Relaxed structures: I4/mcm Ta2Ni(110) on Fm-3m Cu(100)

3 cells of Ta2Ni(110) on 10 of Cu(100), with [1-11] along [011]; the film is strained by +2.4% and −1.6% in the plane and +0.0% along its normal. The learned potential PET-MAD placed the film on the substrate, for up to three pairs of terminations. DFT then relaxed up to 6 Å on each side of the interface, with the rest of the substrate held and the rest of the film rigid, and the same atoms of each slab alone.

The interface (70 Cu, 18 Ni and 36 Ta atoms), relaxed in r2SCAN+rVV10:
124
Lattice="-5.0479 0 0 -2.5239 -12.6197 0 0 0 38.4" pbc="T T F"
Cu -5.048 -10.097 7.353
Cu -2.524 -10.097 7.353
Cu -5.048 -7.573 7.353
Cu -2.524 -7.573 7.353
Cu -5.048 -5.049 7.353
Cu -2.524 -5.049 7.353
Cu -5.048 -2.525 7.353
Cu -2.524 -2.525 7.353
Cu -2.524 -0.001 7.353
Cu 0 -0.001 7.353
Cu -6.311 -11.359 9.071
Cu -3.787 -11.359 9.071
Cu -6.311 -8.835 9.071
Cu -3.787 -8.835 9.071
Cu -3.787 -6.311 9.071
Cu -1.263 -6.311 9.071
Cu -3.787 -3.787 9.071
Cu -1.263 -3.787 9.071
Cu -3.787 -1.263 9.071
Cu -1.263 -1.263 9.071
Cu -5.047 -10.095 10.849
Cu -2.523 -10.095 10.849
Cu -5.047 -7.571 10.849
Cu -2.523 -7.571 10.849
Cu -5.047 -5.047 10.849
Cu -2.523 -5.047 10.849
Cu -5.047 -2.523 10.849
Cu -2.523 -2.523 10.849
Cu -5.047 0.001 10.849
Cu -2.523 0.001 10.849
Cu -6.31 -11.358 12.603
Cu -3.786 -11.358 12.603
Cu -6.31 -8.834 12.603
Cu -3.786 -8.834 12.603
Cu -3.786 -6.31 12.603
Cu -1.262 -6.31 12.603
Cu -3.786 -3.786 12.603
Cu -1.262 -3.786 12.603
Cu -3.786 -1.262 12.603
Cu -1.262 -1.262 12.603
Cu -5.047 -12.598 14.372
Cu -2.525 -12.598 14.372
Cu -5.041 -10.116 14.386
Cu -2.526 -10.114 14.387
Cu -5.045 -7.554 14.387
Cu -2.53 -7.552 14.386
Cu -5.046 -5.07 14.372
Cu -2.524 -5.069 14.372
Cu -5.048 -2.524 14.38
Cu -2.524 -2.524 14.384
Cu -6.309 -8.835 16.067
Cu -3.785 -8.835 16.131
Cu -3.788 -3.825 16.101
Cu -1.258 -3.848 16.126
Cu -3.79 -1.201 16.126
Cu -1.26 -1.224 16.101
Cu -6.301 -11.392 16.214
Cu -3.784 -11.377 16.223
Cu -3.786 -6.292 16.222
Cu -1.269 -6.276 16.213
Cu -2.524 -2.525 17.716
Cu -5.048 -2.524 17.753
Cu -2.478 -10.053 17.875
Cu -5.089 -10.045 17.911
Cu -5.093 -7.616 17.872
Cu -2.482 -7.624 17.909
Cu -4.999 -4.973 18.087
Cu -2.581 -4.991 18.108
Cu -2.463 -0.061 18.109
Cu -0.044 -0.076 18.084
Ta -1.322 -3.217 19.935
Ta -3.725 -1.84 19.935
Ta -6.345 -11.538 19.989
Ta -3.739 -10.378 20.028
Ta -3.831 -7.3 20.028
Ta -6.272 -6.138 19.988
Ta -6.309 -8.838 21.044
Ta -3.795 -4.61 21.045
Ta -1.251 -0.448 21.045
Ni -3.785 -8.839 22.042
Ni -1.269 -4.63 22.037
Ni -5.047 -2.529 22.045
Ni -3.777 -0.428 22.037
Ni -5.048 -10.942 22.101
Ni -2.522 -6.736 22.101
Ta -2.521 -10.951 22.802
Ta -5.049 -6.726 22.802
Ta -2.523 -2.529 22.787
Ta -4.996 -12.393 24.222
Ta -5.094 -9.496 24.224
Ta -2.475 -8.181 24.225
Ta -2.573 -5.285 24.221
Ta -5.003 -3.966 24.212
Ta -5.09 -1.093 24.211
Ta -2.522 -10.943 25.592
Ta -5.046 -6.737 25.592
Ta -2.522 -2.53 25.592
Ni -5.048 -10.941 26.377
Ni -3.785 -8.838 26.393
Ni -2.524 -6.735 26.377
Ni -1.261 -4.631 26.393
Ni -5.048 -2.528 26.377
Ni -3.785 -0.425 26.393
Ta -6.307 -8.838 27.15
Ta -3.783 -4.632 27.15
Ta -1.259 -0.425 27.15
Ta -6.359 -11.601 28.528
Ta -3.743 -10.281 28.532
Ta -3.835 -7.395 28.528
Ta -1.219 -6.074 28.532
Ta -1.312 -3.188 28.528
Ta -3.743 -1.868 28.532
Ta -6.311 -8.837 29.862
Ta -3.787 -4.63 29.862
Ta -1.263 -0.424 29.862
Ni -5.048 -10.941 30.75
Ni -3.785 -8.839 30.723
Ni -2.524 -6.735 30.75
Ni -1.261 -4.632 30.723
Ni -5.048 -2.528 30.75
Ni -3.785 -0.426 30.723
Ta -2.523 -10.941 31.176
Ta -5.047 -6.734 31.176
Ta -2.523 -2.528 31.176

The strained slab of I4/mcm Ta2Ni(110) alone (18 Ni and 36 Ta atoms), relaxed in r2SCAN+rVV10:
54
Lattice="-5.0479 0 0 -2.5239 -12.6197 0 0 0 25.6" pbc="T T F"
Ta -6.385 -11.587 7.175
Ta -3.706 -10.298 7.175
Ta -3.861 -7.381 7.175
Ta -6.23 -6.092 7.175
Ta -1.337 -3.174 7.175
Ta -3.706 -1.885 7.175
Ta -6.307 -8.84 8.205
Ta -3.783 -4.633 8.205
Ta -1.259 -0.427 8.205
Ni -5.045 -10.943 9.246
Ni -3.783 -8.84 9.218
Ni -2.521 -6.737 9.246
Ni -1.259 -4.633 9.218
Ni -5.045 -2.53 9.246
Ni -3.783 -0.427 9.218
Ta -2.521 -10.943 9.973
Ta -5.045 -6.737 9.973
Ta -2.521 -2.53 9.973
Ta -4.998 -12.387 11.39
Ta -5.092 -9.499 11.39
Ta -2.474 -8.181 11.39
Ta -2.568 -5.292 11.39
Ta -4.998 -3.974 11.39
Ta -5.092 -1.085 11.39
Ta -2.521 -10.944 12.774
Ta -5.045 -6.738 12.774
Ta -2.521 -2.531 12.774
Ni -5.047 -10.942 13.559
Ni -3.783 -8.839 13.575
Ni -2.523 -6.736 13.559
Ni -1.26 -4.632 13.575
Ni -5.047 -2.529 13.559
Ni -3.783 -0.426 13.575
Ta -6.306 -8.839 14.332
Ta -3.782 -4.633 14.332
Ta -1.258 -0.426 14.332
Ta -6.358 -11.602 15.71
Ta -3.742 -10.282 15.713
Ta -3.834 -7.396 15.71
Ta -1.218 -6.075 15.713
Ta -1.31 -3.189 15.71
Ta -3.742 -1.869 15.713
Ta -6.31 -8.838 17.044
Ta -3.786 -4.631 17.044
Ta -1.262 -0.425 17.044
Ni -5.046 -10.942 17.932
Ni -3.784 -8.839 17.905
Ni -2.522 -6.736 17.932
Ni -1.26 -4.633 17.905
Ni -5.046 -2.529 17.932
Ni -3.784 -0.426 17.905
Ta -2.522 -10.942 18.358
Ta -5.046 -6.735 18.358
Ta -2.522 -2.529 18.358

The interface (70 Cu, 18 Ni and 36 Ta atoms), relaxed in r2SCAN+rVV10:
124
Lattice="-5.0479 0 0 -2.5239 -12.6197 0 0 0 38.4" pbc="T T F"
Cu -5.048 -10.097 7.438
Cu -2.524 -10.097 7.438
Cu -5.048 -7.573 7.438
Cu -2.524 -7.573 7.438
Cu -5.048 -5.049 7.438
Cu -2.524 -5.049 7.438
Cu -5.048 -2.525 7.438
Cu -2.524 -2.525 7.438
Cu -2.524 -0.001 7.438
Cu 0 -0.001 7.438
Cu -6.311 -11.359 9.156
Cu -3.787 -11.359 9.156
Cu -6.311 -8.835 9.156
Cu -3.787 -8.835 9.156
Cu -3.787 -6.311 9.156
Cu -1.263 -6.311 9.156
Cu -3.787 -3.787 9.156
Cu -1.263 -3.787 9.156
Cu -3.787 -1.263 9.156
Cu -1.263 -1.263 9.156
Cu -5.047 -10.095 10.934
Cu -2.523 -10.095 10.934
Cu -5.047 -7.571 10.934
Cu -2.523 -7.571 10.934
Cu -5.047 -5.047 10.934
Cu -2.523 -5.047 10.934
Cu -5.047 -2.523 10.934
Cu -2.523 -2.523 10.934
Cu -5.047 0.001 10.934
Cu -2.523 0.001 10.934
Cu -6.31 -11.358 12.688
Cu -3.786 -11.358 12.688
Cu -6.31 -8.834 12.688
Cu -3.786 -8.834 12.688
Cu -3.786 -6.31 12.688
Cu -1.262 -6.31 12.688
Cu -3.786 -3.786 12.688
Cu -1.262 -3.786 12.688
Cu -3.786 -1.262 12.688
Cu -1.262 -1.262 12.688
Cu -5.053 -2.509 14.448
Cu -2.517 -0.015 14.45
Cu -5.054 -10.078 14.478
Cu -2.52 -10.085 14.473
Cu -5.049 -7.574 14.484
Cu -2.526 -7.574 14.463
Cu -5.042 -5.065 14.48
Cu -2.529 -5.057 14.475
Cu -2.521 -2.507 14.454
Cu -5.049 -0.017 14.454
Cu -6.299 -11.422 16.18
Cu -3.788 -11.374 16.198
Cu -1.253 -3.763 16.202
Cu -3.796 -3.715 16.182
Cu -6.337 -8.784 16.261
Cu -3.767 -8.816 16.311
Cu -3.762 -6.374 16.259
Cu -1.289 -6.333 16.296
Cu -3.787 -1.262 16.304
Cu -1.259 -1.264 16.258
Cu -2.461 -10.198 17.919
Cu -5.12 -10.127 17.884
Cu -4.97 -5.04 17.857
Cu -2.581 -4.939 17.904
Cu -2.502 -2.483 17.995
Cu -0.022 -0.034 17.99
Cu -5.078 -7.583 18.103
Cu -4.956 -12.501 18.177
Cu -5.14 -2.666 18.234
Cu -2.546 -7.532 18.453
Ta -3.802 -9.525 19.907
Ta -1.228 -5.524 19.912
Ta -3.778 -1.228 19.899
Ni -6.322 -9.572 20.144
Ni -1.253 -1.222 20.102
Ni -3.755 -5.474 20.157
Ni -2.528 -11.688 20.259
Ni -2.496 -3.37 20.279
Ni -5.032 -7.523 20.494
Ta -5.042 -11.705 21.165
Ta -5.034 -3.353 21.185
Ta -2.513 -7.527 21.328
Ta -2.549 -10.303 22.527
Ta -2.474 -4.754 22.535
Ta -2.55 -1.871 22.512
Ta -5.004 -0.561 22.508
Ta -4.992 -8.999 22.59
Ta -5.08 -6.056 22.594
Ta -5.037 -11.745 23.933
Ta -5.039 -3.309 23.941
Ta -2.513 -7.53 24.006
Ni -2.514 -11.734 24.73
Ni -6.298 -9.631 24.746
Ni -5.038 -7.528 24.73
Ni -3.774 -5.424 24.746
Ni -2.514 -3.321 24.73
Ni -1.25 -1.218 24.746
Ta -3.773 -9.633 25.53
Ta -1.249 -5.426 25.53
Ta -3.773 -1.22 25.53
Ta -3.833 -12.39 26.876
Ta -6.245 -11.078 26.877
Ta -6.356 -8.184 26.876
Ta -3.721 -6.871 26.877
Ta -3.833 -3.977 26.876
Ta -1.197 -2.664 26.877
Ta -3.774 -9.634 28.311
Ta -1.25 -5.427 28.311
Ta -3.774 -1.221 28.311
Ni -2.511 -11.736 29.029
Ni -6.297 -9.632 29.018
Ni -5.035 -7.529 29.029
Ni -3.773 -5.426 29.018
Ni -2.511 -3.323 29.029
Ni -1.249 -1.219 29.018
Ta -5.034 -11.736 30.055
Ta -2.51 -7.529 30.055
Ta -5.034 -3.322 30.055
Ta -2.609 -10.267 31.058
Ta -4.94 -8.994 31.058
Ta -5.133 -6.06 31.058
Ta -2.416 -4.788 31.058
Ta -2.609 -1.853 31.058
Ta -4.94 -0.581 31.058

The strained slab of I4/mcm Ta2Ni(110) alone (18 Ni and 36 Ta atoms), relaxed in r2SCAN+rVV10:
54
Lattice="-5.0479 0 0 -2.5239 -12.6197 0 0 0 25.6" pbc="T T F"
Ta -3.774 -9.635 7.167
Ta -1.25 -5.429 7.167
Ta -3.774 -1.222 7.167
Ni -6.298 -9.635 7.623
Ni -3.774 -5.429 7.623
Ni -1.25 -1.222 7.623
Ni -2.512 -11.739 7.654
Ni -5.036 -7.532 7.654
Ni -2.512 -3.325 7.654
Ta -5.036 -11.738 8.527
Ta -2.512 -7.532 8.526
Ta -5.036 -3.325 8.526
Ta -2.56 -10.292 9.847
Ta -4.988 -8.979 9.847
Ta -5.083 -6.085 9.847
Ta -2.464 -4.772 9.847
Ta -2.56 -1.879 9.847
Ta -4.988 -0.566 9.847
Ta -5.037 -11.739 11.261
Ta -2.513 -7.532 11.261
Ta -5.037 -3.326 11.261
Ni -2.513 -11.739 12.03
Ni -6.297 -9.635 12.046
Ni -5.037 -7.532 12.03
Ni -3.773 -5.428 12.046
Ni -2.513 -3.325 12.03
Ni -1.249 -1.222 12.046
Ta -3.772 -9.637 12.83
Ta -1.248 -5.43 12.83
Ta -3.772 -1.224 12.83
Ta -3.832 -12.395 14.176
Ta -6.244 -11.082 14.177
Ta -6.356 -8.188 14.176
Ta -3.72 -6.875 14.177
Ta -3.832 -3.981 14.176
Ta -1.196 -2.669 14.177
Ta -3.773 -9.638 15.611
Ta -1.249 -5.431 15.611
Ta -3.773 -1.225 15.611
Ni -2.511 -11.74 16.329
Ni -6.296 -9.636 16.318
Ni -5.035 -7.533 16.329
Ni -3.772 -5.43 16.318
Ni -2.511 -3.327 16.329
Ni -1.248 -1.223 16.318
Ta -5.033 -11.74 17.356
Ta -2.509 -7.533 17.356
Ta -5.033 -3.327 17.356
Ta -2.609 -10.271 18.358
Ta -4.939 -8.998 18.358
Ta -5.133 -6.064 18.358
Ta -2.415 -4.792 18.358
Ta -2.609 -1.858 18.358
Ta -4.939 -0.585 18.358

The interface (70 Cu, 18 Ni and 36 Ta atoms), relaxed in r2SCAN+rVV10:
124
Lattice="-5.0479 0 0 -2.5239 -12.6197 0 0 0 38.4" pbc="T T F"
Cu -5.048 -10.097 7.065
Cu -2.524 -10.097 7.065
Cu -5.048 -7.573 7.065
Cu -2.524 -7.573 7.065
Cu -5.048 -5.049 7.065
Cu -2.524 -5.049 7.065
Cu -5.048 -2.525 7.065
Cu -2.524 -2.525 7.065
Cu -2.524 -0.001 7.065
Cu 0 -0.001 7.065
Cu -6.311 -11.359 8.783
Cu -3.787 -11.359 8.783
Cu -6.311 -8.835 8.783
Cu -3.787 -8.835 8.783
Cu -3.787 -6.311 8.783
Cu -1.263 -6.311 8.783
Cu -3.787 -3.787 8.783
Cu -1.263 -3.787 8.783
Cu -3.787 -1.263 8.783
Cu -1.263 -1.263 8.783
Cu -5.047 -10.095 10.561
Cu -2.523 -10.095 10.561
Cu -5.047 -7.571 10.561
Cu -2.523 -7.571 10.561
Cu -5.047 -5.047 10.561
Cu -2.523 -5.047 10.561
Cu -5.047 -2.523 10.561
Cu -2.523 -2.523 10.561
Cu -5.047 0.001 10.561
Cu -2.523 0.001 10.561
Cu -6.31 -11.358 12.315
Cu -3.786 -11.358 12.315
Cu -6.31 -8.834 12.315
Cu -3.786 -8.834 12.315
Cu -3.786 -6.31 12.315
Cu -1.262 -6.31 12.315
Cu -3.786 -3.786 12.315
Cu -1.262 -3.786 12.315
Cu -3.786 -1.262 12.315
Cu -1.262 -1.262 12.315
Cu -5.063 -12.606 14.124
Cu -2.53 -12.601 14.126
Cu -5.036 -10.115 14.092
Cu -2.536 -10.112 14.091
Cu -2.518 -7.557 14.073
Cu -5.015 -7.549 14.076
Cu -5.028 -5.069 14.081
Cu -2.527 -5.068 14.063
Cu -5.053 -2.5 14.093
Cu -2.545 -2.499 14.081
Cu -6.306 -8.821 15.704
Cu -1.31 -3.825 15.723
Cu -3.792 -3.775 15.828
Cu -6.339 -11.347 15.94
Cu -3.768 -11.285 15.946
Cu -3.786 -8.815 15.869
Cu -6.241 -6.314 15.909
Cu -3.679 -6.312 15.913
Cu -3.786 -1.284 15.934
Cu -1.307 -1.232 15.853
Cu -5.301 -2.674 17.427
Cu -4.957 -12.515 17.62
Cu -5.283 -9.817 17.552
Cu -2.321 -7.838 17.552
Cu -4.92 -5.049 17.62
Cu -2.462 -4.814 17.618
Cu -5.051 -0.155 17.698
Cu -4.913 -7.439 17.774
Cu -2.264 -2.203 19.041
Cu -2.201 -10.649 19.08
Ni -3.56 -8.604 19.414
Ni -2.205 -6.414 19.398
Ni -4.715 -10.761 19.511
Ni -1.036 -4.256 19.486
Ni -4.74 -2.192 19.534
Ni -3.556 -0.145 19.596
Ta -6.015 -8.489 20.14
Ta -3.588 -4.424 20.177
Ta -0.99 -0.154 20.273
Ta -3.459 -9.983 21.616
Ta -3.552 -7.116 21.563
Ta -5.991 -5.792 21.599
Ta -1.03 -2.912 21.635
Ta -6.068 -11.294 21.654
Ta -3.46 -1.594 21.673
Ta -6.042 -8.549 22.956
Ta -3.509 -4.354 22.967
Ta -0.988 -0.139 23.018
Ni -4.771 -10.644 23.794
Ni -3.514 -8.544 23.757
Ni -2.253 -6.452 23.772
Ni -0.988 -4.352 23.767
Ni -4.774 -2.252 23.801
Ni -3.511 -0.136 23.784
Ta -2.251 -10.656 24.568
Ta -4.775 -6.449 24.568
Ta -2.251 -2.243 24.568
Ta -4.729 -12.097 25.957
Ta -4.824 -9.213 25.956
Ta -2.205 -7.891 25.957
Ta -2.3 -5.006 25.956
Ta -4.729 -3.684 25.957
Ta -4.824 -0.8 25.956
Ta -2.249 -10.655 27.304
Ta -4.773 -6.449 27.304
Ta -2.249 -2.242 27.304
Ni -4.773 -10.655 28.129
Ni -3.513 -8.551 28.142
Ni -2.249 -6.449 28.129
Ni -0.989 -4.345 28.142
Ni -4.773 -2.242 28.129
Ni -3.513 -0.138 28.142
Ta -6.038 -8.553 28.876
Ta -3.514 -4.346 28.876
Ta -0.99 -0.139 28.876
Ta -6.069 -11.325 30.29
Ta -3.48 -9.982 30.291
Ta -3.545 -7.119 30.29
Ta -6.004 -5.775 30.291
Ta -1.021 -2.912 30.29
Ta -3.48 -1.569 30.291
Ta -6.042 -8.547 31.415
Ta -3.518 -4.34 31.415
Ta -0.994 -0.134 31.415

The strained slab of I4/mcm Ta2Ni(110) alone (18 Ni and 36 Ta atoms), relaxed in r2SCAN+rVV10:
54
Lattice="-5.0479 0 0 -2.5239 -12.6197 0 0 0 25.6" pbc="T T F"
Ni -4.763 -10.634 6.84
Ni -2.239 -6.428 6.839
Ni -4.763 -2.221 6.84
Ni -3.499 -8.532 6.874
Ni -0.976 -4.324 6.873
Ni -3.499 -0.118 6.873
Ta -6.021 -8.527 7.627
Ta -3.5 -4.324 7.627
Ta -0.974 -0.115 7.627
Ta -6.072 -11.285 8.938
Ta -3.451 -9.983 8.938
Ta -3.548 -7.079 8.938
Ta -5.975 -5.776 8.938
Ta -1.025 -2.872 8.938
Ta -3.451 -1.57 8.938
Ta -6.023 -8.531 10.309
Ta -3.499 -4.324 10.309
Ta -0.975 -0.118 10.309
Ni -4.761 -10.634 11.107
Ni -3.499 -8.531 11.08
Ni -2.237 -6.427 11.107
Ni -0.975 -4.324 11.08
Ni -4.761 -2.221 11.107
Ni -3.499 -0.118 11.08
Ta -2.237 -10.634 11.884
Ta -4.761 -6.428 11.884
Ta -2.237 -2.221 11.884
Ta -4.715 -12.075 13.273
Ta -4.811 -9.191 13.272
Ta -2.191 -7.869 13.273
Ta -2.287 -4.984 13.272
Ta -4.715 -3.662 13.273
Ta -4.811 -0.778 13.272
Ta -2.235 -10.633 14.62
Ta -4.759 -6.427 14.62
Ta -2.235 -2.22 14.62
Ni -4.759 -10.633 15.445
Ni -2.236 -6.427 15.445
Ni -4.759 -2.22 15.445
Ni -3.499 -8.529 15.458
Ni -0.976 -4.323 15.458
Ni -3.499 -0.116 15.458
Ta -6.024 -8.531 16.192
Ta -3.5 -4.324 16.192
Ta -0.976 -0.118 16.192
Ta -6.055 -11.303 17.606
Ta -3.466 -9.96 17.607
Ta -3.531 -7.097 17.606
Ta -5.99 -5.754 17.607
Ta -1.007 -2.89 17.606
Ta -3.466 -1.547 17.607
Ta -6.028 -8.525 18.731
Ta -3.504 -4.319 18.731
Ta -0.98 -0.112 18.731
